Relaxed point defects in CaLi18Hf6Zr6N24Mg2 (C2/m)

Each is one defect in a periodic cell, named by the atoms that it adds and removes. Nearby atoms may have rearranged, and its site needn't be the most stable one. Unless it was free, the lattice is the bulk crystal's, which may come from another functional.

One N vacancy (Ca3Hf18Li54Mg6N71Zr18), relaxed in r2SCAN:
170
Lattice="0 -9.8038 0 -8.4915 -4.9019 -0.0007 1.885 0 -21.9087" pbc="T T T"
Ca 1.882 -9.804 -21.895
N -5.685 -13.114 -20.265
N -2.839 -11.421 -20.314
N -5.646 -9.804 -20.32
N 0.053 -9.804 -20.254
N -2.839 -8.186 -20.314
N -5.685 -6.494 -20.265
N -0.014 -6.509 -20.334
N -2.802 -4.902 -20.345
N -0.014 -3.294 -20.334
Hf -4.597 -4.902 -19.367
Hf -4.722 -11.463 -19.296
Hf -1.886 -9.804 -19.28
Hf -4.722 -8.145 -19.296
Hf 0.895 -8.063 -19.35
Hf -1.89 -6.576 -19.269
Hf 0.958 -4.902 -19.265
Hf -1.89 -3.227 -19.269
Hf 0.895 -1.741 -19.35
N -0.937 -8.168 -17.951
N -3.764 -6.509 -17.952
N -3.764 -3.295 -17.952
N -0.937 -1.635 -17.951
N -6.607 -11.423 -17.947
N -3.785 -9.804 -17.923
N -6.607 -8.184 -17.947
N -0.956 -4.902 -17.929
Li -5.631 -13.021 -17.151
Li -2.841 -11.43 -17.166
Li -2.841 -8.178 -17.166
Li -5.631 -6.587 -17.151
Li -0.006 -6.529 -17.163
Li -0.006 -3.275 -17.163
Mg 0.04 -9.804 -17.081
Mg -5.647 -9.804 -17.047
Mg -2.821 -4.902 -17.046
Li -3.629 -9.804 -15.755
Li -1.004 -8.061 -15.756
Li -0.801 -4.902 -15.751
Li -1.004 -1.743 -15.756
Li -6.687 -11.557 -15.749
Li -6.687 -8.05 -15.749
Li -3.831 -6.642 -15.74
Li -3.831 -3.161 -15.74
Li -6.488 -4.902 -15.642
N 0.006 -9.804 -14.952
N -5.658 -13.068 -14.886
N -2.827 -11.439 -14.884
N -5.664 -9.804 -14.948
N -2.827 -8.168 -14.884
N -5.658 -6.539 -14.886
N -0.001 -6.537 -14.878
N -2.829 -4.902 -14.946
N -0.001 -3.267 -14.878
Zr -4.717 -11.438 -13.672
Zr -1.888 -9.804 -13.669
Zr -4.717 -8.169 -13.672
Zr 0.942 -8.165 -13.654
Zr -1.882 -6.537 -13.667
Zr -4.711 -4.902 -13.65
Zr 0.942 -4.902 -13.662
Zr -1.882 -3.267 -13.667
Zr 0.942 -1.639 -13.654
N -6.602 -11.435 -12.452
N -3.773 -9.804 -12.458
N -6.602 -8.172 -12.452
N -0.941 -8.171 -12.452
N -3.772 -6.534 -12.453
N -6.605 -4.902 -12.451
N -0.944 -4.902 -12.452
N -3.772 -3.27 -12.453
N -0.941 -1.633 -12.452
Li -5.659 -13.068 -11.58
Li -2.831 -11.437 -11.585
Li -5.657 -9.804 -11.584
Li -0.002 -9.804 -11.579
Li -2.831 -8.17 -11.585
Li -5.659 -6.54 -11.58
Li -0.001 -6.533 -11.579
Li -2.824 -4.902 -11.58
Li -0.001 -3.271 -11.579
Li -6.604 -11.435 -10.319
Li -3.773 -9.804 -10.32
Li -6.604 -8.172 -10.319
Li -0.944 -8.169 -10.319
Li -3.772 -6.535 -10.319
Li -6.604 -4.902 -10.321
Li -0.943 -4.902 -10.317
Li -3.772 -3.268 -10.319
Li -0.944 -1.634 -10.319
N -5.662 -13.073 -9.448
N -2.831 -11.436 -9.448
N -5.658 -9.804 -9.447
N 0.002 -9.804 -9.447
N -2.831 -8.172 -9.448
N -5.662 -6.534 -9.448
N -0.001 -6.534 -9.447
N -2.827 -4.902 -9.447
N -0.001 -3.27 -9.447
Zr -7.548 -13.071 -8.237
Zr -4.718 -11.438 -8.236
Zr -7.547 -9.804 -8.235
Zr -1.886 -9.804 -8.237
Zr -4.718 -8.169 -8.236
Zr -7.548 -6.537 -8.237
Zr -1.887 -6.537 -8.236
Zr -4.717 -4.902 -8.237
Zr -1.887 -3.267 -8.236
N -6.605 -11.439 -7.026
N -3.773 -9.804 -6.963
N -6.605 -8.169 -7.026
N -0.944 -8.169 -7.026
N -3.774 -6.536 -7.026
N -6.604 -4.902 -6.962
N -0.943 -4.902 -6.962
N -3.774 -3.267 -7.026
N -0.944 -1.635 -7.026
Li -5.59 -12.95 -6.146
Li -2.758 -11.562 -6.145
Li -5.806 -9.804 -6.145
Li -0.145 -9.804 -6.147
Li -2.758 -8.045 -6.145
Li -5.59 -6.658 -6.146
Li 0.07 -6.66 -6.145
Li -2.976 -4.902 -6.148
Li 0.07 -3.144 -6.145
Mg -3.779 -9.804 -4.862
Mg -6.615 -4.902 -4.859
Mg -0.953 -4.902 -4.861
Li -6.604 -11.435 -4.737
Li -6.604 -8.172 -4.737
Li -0.94 -8.178 -4.732
Li -3.771 -6.529 -4.736
Li -3.771 -3.275 -4.736
Li -0.94 -1.626 -4.732
N -5.669 -13.085 -3.972
N -2.839 -11.426 -3.972
N -5.649 -9.804 -3.989
N 0.012 -9.804 -3.982
N -2.839 -8.181 -3.972
N -5.669 -6.523 -3.972
N -0.01 -6.523 -3.971
N -2.82 -4.902 -3.984
N -0.01 -3.281 -3.971
Hf -7.55 -13.051 -2.627
Hf -4.72 -11.46 -2.64
Hf -7.551 -9.804 -2.643
Hf -1.891 -9.804 -2.631
Hf -4.72 -8.148 -2.64
Hf -7.55 -6.557 -2.627
Hf -1.886 -6.561 -2.635
Hf -4.723 -4.902 -2.639
Hf -1.886 -3.243 -2.635
N -6.6 -11.427 -1.591
N -3.787 -9.804 -1.585
N -6.6 -8.181 -1.591
N -0.941 -8.179 -1.588
N -3.772 -6.529 -1.588
N -6.615 -4.902 -1.583
N -0.951 -4.902 -1.583
N -3.772 -3.275 -1.588
N -0.941 -1.624 -1.588
Li -2.875 -11.443 -0.121
Li -2.875 -8.164 -0.121
Li -5.625 -6.533 -0.124
Li -0.003 -6.465 -0.112
Li -5.625 -3.271 -0.124
Li -0.003 -3.339 -0.112
Ca -5.659 -9.804 -0.007
Ca -2.829 -4.902 -0.014
